Relaxed surfaces of Mg3Al4N6 (P-3m1)

Miller indices refer to the conventional cell with roughly a = 3.2 Å, c = 15.4 Å. A slab's termination, or an adsorbate's site, needn't be the most stable one. Unless it was free, the lattice is the bulk crystal's, which may come from another functional.

A (0001) slab (4 Al, 3 Mg and 6 N atoms), relaxed in r2SCAN:
13
Lattice="3.2151 0 0 -1.6075 2.7844 0 0 0 28.2651" pbc="T T F"
Mg 0 1.856 7.143
N 1.608 0.928 7.606
Al 1.608 0.928 9.396
N 0 1.856 10.11
Al 0 1.856 11.917
N 1.608 0.928 12.73
Mg 0 0 14.133
N 0 1.856 15.535
Al 1.608 0.928 16.348
N 1.608 0.928 18.155
Al 0 1.856 18.869
N 0 1.856 20.659
Mg 1.608 0.928 21.122
